Relaxed structures from a DFT study of Sc at the Σ11 (113)[1-10] symmetric tilt grain boundary in fcc Ir

They can include metastable forms and reference structures, such as a clean host or a free molecule. Learned potentials proposed many of the starting structures, and made any amorphous part.

A bicrystal and its third vector (Ir153Sc), relaxed in r2SCAN:
154
Lattice="9.5158 -4.5086 0.0001 0 9.0173 -0.0001 0.0003 -0.0002 25.7843" pbc="T T T"
Ir 7.478 -2.273 0
Ir 0.68 2.235 0
Ir 3.399 2.236 0
Ir 6.119 2.235 0
Ir 8.837 2.236 0
Ir 2.04 6.746 0
Ir 4.759 6.746 0
Ir 2.04 0.206 1.29
Ir 4.759 0.206 1.29
Ir 7.479 0.207 1.29
Ir 0.682 4.715 1.288
Ir 3.4 4.718 1.291
Ir 6.117 4.715 1.289
Ir 8.836 4.716 1.29
Ir 6.119 -1.835 2.341
Ir 8.838 -1.833 2.344
Ir 2.04 2.675 2.339
Ir 4.759 2.675 2.339
Ir 7.477 2.676 2.344
Ir 0.68 7.182 2.341
Ir 3.4 7.182 2.342
Ir 0.68 0.624 3.554
Ir 3.399 0.623 3.553
Ir 6.119 0.624 3.554
Ir 8.834 0.624 3.556
Ir 2.04 5.131 3.557
Ir 4.759 5.131 3.557
Ir 7.481 5.133 3.556
Ir 4.759 -1.435 4.695
Ir 7.478 -1.436 4.694
Ir 0.682 3.075 4.695
Ir 3.4 3.072 4.697
Ir 6.117 3.075 4.696
Ir 8.837 3.073 4.694
Ir 2.04 7.582 4.694
Ir 8.839 -3.481 5.867
Ir 2.042 1.027 5.861
Ir 4.758 1.027 5.861
Ir 7.476 1.028 5.867
Ir 0.681 5.536 5.863
Ir 3.4 5.534 5.865
Ir 6.118 5.536 5.863
Ir 3.4 -1.026 7.019
Ir 6.117 -1.023 7.011
Ir 8.835 -1.02 7.019
Ir 2.039 3.484 7.02
Ir 4.76 3.484 7.02
Ir 7.48 3.489 7.019
Ir 0.682 7.994 7.01
Ir 7.478 -3.072 8.187
Ir 0.664 1.439 8.16
Ir 3.4 1.441 8.185
Ir 6.135 1.439 8.16
Ir 8.837 1.437 8.187
Ir 2.037 5.947 8.185
Ir 4.762 5.947 8.185
Ir 2.042 -0.615 9.325
Ir 4.757 -0.615 9.325
Ir 7.473 -0.621 9.337
Ir 0.683 3.893 9.331
Ir 3.4 3.874 9.342
Ir 6.116 3.893 9.331
Ir 8.842 3.888 9.337
Ir 8.842 -2.661 10.543
Ir 6.132 -2.645 10.532
Ir 2.031 1.839 10.53
Ir 4.768 1.839 10.53
Ir 7.473 1.848 10.543
Ir 3.4 6.307 10.517
Ir 0.667 6.373 10.532
Ir 0.699 -0.183 11.599
Ir 3.4 -0.244 11.589
Ir 6.1 -0.183 11.599
Ir 8.838 -0.199 11.598
Ir 2.047 4.317 11.599
Ir 4.752 4.317 11.598
Ir 7.477 4.31 11.598
Ir 4.767 -2.239 12.892
Ir 7.45 -2.234 12.892
Sc 3.4 2.177 12.892
Ir 0.633 2.301 12.892
Ir 6.167 2.301 12.892
Ir 8.865 2.275 12.892
Ir 2.032 6.778 12.891
Ir 0.699 -0.183 14.184
Ir 3.4 -0.244 14.195
Ir 6.101 -0.183 14.184
Ir 8.839 -0.2 14.186
Ir 2.047 4.317 14.185
Ir 4.753 4.317 14.185
Ir 7.477 4.309 14.186
Ir 8.843 -2.661 15.24
Ir 7.473 1.847 15.24
Ir 6.132 -2.645 15.252
Ir 2.032 1.839 15.254
Ir 4.768 1.839 15.254
Ir 3.4 6.307 15.267
Ir 0.667 6.372 15.252
Ir 7.473 -0.621 16.447
Ir 3.4 3.874 16.441
Ir 8.842 3.888 16.447
Ir 2.042 -0.615 16.458
Ir 4.757 -0.615 16.458
Ir 0.683 3.893 16.452
Ir 6.116 3.893 16.452
Ir 7.478 -3.072 17.597
Ir 0.664 1.439 17.623
Ir 3.4 1.441 17.598
Ir 6.135 1.439 17.623
Ir 8.837 1.437 17.597
Ir 2.037 5.947 17.598
Ir 4.762 5.947 17.598
Ir 3.4 -1.026 18.764
Ir 6.118 -1.024 18.773
Ir 8.835 -1.02 18.765
Ir 2.039 3.484 18.764
Ir 4.76 3.484 18.764
Ir 7.48 3.489 18.765
Ir 0.682 7.994 18.773
Ir 8.84 -3.481 19.917
Ir 2.042 1.027 19.923
Ir 4.758 1.027 19.923
Ir 7.476 1.028 19.917
Ir 0.681 5.536 19.921
Ir 3.4 5.534 19.919
Ir 6.119 5.536 19.921
Ir 4.759 -1.436 21.089
Ir 7.479 -1.436 21.09
Ir 0.683 3.074 21.088
Ir 3.4 3.071 21.086
Ir 6.117 3.074 21.088
Ir 8.837 3.073 21.09
Ir 2.041 7.581 21.089
Ir 0.68 0.623 22.23
Ir 3.4 0.623 22.231
Ir 6.119 0.623 22.23
Ir 8.834 0.624 22.228
Ir 2.041 5.131 22.226
Ir 4.759 5.131 22.226
Ir 7.482 5.133 22.228
Ir 6.12 -1.836 23.443
Ir 8.839 -1.833 23.44
Ir 2.04 2.675 23.444
Ir 4.759 2.675 23.444
Ir 7.477 2.675 23.44
Ir 0.68 7.181 23.442
Ir 3.4 7.182 23.442
Ir 2.04 0.205 24.493
Ir 4.76 0.205 24.493
Ir 7.479 0.207 24.493
Ir 0.682 4.715 24.495
Ir 3.4 4.717 24.492
Ir 6.118 4.715 24.495
Ir 8.836 4.716 24.493

A bicrystal and its third vector (Ir65Sc), relaxed in r2SCAN:
66
Lattice="4.0782 -4.5086 0 4.0782 4.5086 0 -0.0001 -0.0001 25.8221" pbc="T T T"
Ir 4.76 -2.277 0
Ir 3.4 2.233 0
Ir 6.118 2.231 0
Ir 2.04 0.203 1.289
Ir 4.759 0.203 1.289
Ir 7.478 0.205 1.293
Ir 3.4 -1.834 2.344
Ir 6.119 -1.837 2.344
Ir 4.759 2.672 2.344
Ir 0.677 0.62 3.557
Ir 3.4 0.62 3.553
Ir 6.123 0.62 3.557
Ir 2.041 -1.436 4.697
Ir 4.758 -1.436 4.697
Ir 3.4 3.069 4.693
Ir 3.4 -3.484 5.874
Ir 2.043 1.025 5.861
Ir 4.757 1.025 5.861
Ir 3.4 -1.021 7.02
Ir 6.121 -1.025 7.016
Ir 4.757 3.484 7.016
Ir 4.745 -3.072 8.164
Ir 3.4 1.437 8.187
Ir 6.132 1.437 8.164
Ir 2.045 -0.609 9.338
Ir 4.754 -0.609 9.339
Ir 7.478 -0.639 9.364
Ir 3.4 -2.701 10.52
Ir 2.043 1.865 10.518
Ir 4.756 1.865 10.518
Ir 3.4 -0.253 11.602
Ir 0.687 -0.164 11.615
Ir 6.112 -0.164 11.615
Ir 2.042 -2.212 12.911
Ir 4.757 -2.212 12.911
Sc 3.399 2.173 12.912
Ir 3.399 -0.253 14.221
Ir 0.687 -0.164 14.208
Ir 6.112 -0.164 14.208
Ir 3.399 -2.701 15.303
Ir 2.043 1.865 15.305
Ir 4.756 1.865 15.305
Ir 2.045 -0.609 16.485
Ir 4.754 -0.609 16.485
Ir 7.477 -0.639 16.459
Ir 3.399 1.436 17.636
Ir 4.745 -3.072 17.659
Ir 6.132 1.436 17.659
Ir 3.399 -1.021 18.803
Ir 6.12 -1.025 18.807
Ir 4.756 3.483 18.807
Ir 3.399 -3.484 19.949
Ir 2.042 1.025 19.962
Ir 4.756 1.025 19.962
Ir 2.041 -1.437 21.126
Ir 4.758 -1.437 21.126
Ir 3.399 3.069 21.13
Ir 0.676 0.62 22.266
Ir 3.399 0.62 22.27
Ir 6.122 0.62 22.266
Ir 3.399 -1.834 23.479
Ir 6.118 -1.837 23.479
Ir 4.759 2.672 23.479
Ir 2.04 0.203 24.534
Ir 4.759 0.203 24.534
Ir 7.478 0.205 24.53

A bicrystal and its third vector (Ir21Sc), relaxed in r2SCAN:
{"group": "Pm", "cell": {"a": 2.719, "b": 25.959, "c": 4.709, "beta": 106.78}, "sites": [["Ir", "1a", 0.5029, 0, 0.5055], ["Ir", "2c", 0.044, 0.4055, 0.5876], ["Ir", "2c", 0.1371, 0.2261, 0.7739], ["Ir", "2c", 0.2278, 0.0496, 0.9553], ["Ir", "2c", 0.319, 0.361, 0.1376], ["Ir", "2c", 0.4101, 0.1806, 0.3198], ["Ir", "2c", 0.5922, 0.3141, 0.6841], ["Ir", "2c", 0.6819, 0.1369, 0.8634], ["Ir", "2c", 0.7719, 0.4471, 0.0435], ["Ir", "2c", 0.8645, 0.2701, 0.2288], ["Ir", "2c", 0.9541, 0.0905, 0.4079], ["Sc", "1b", 0.501, 0.5, 0.5019]]}
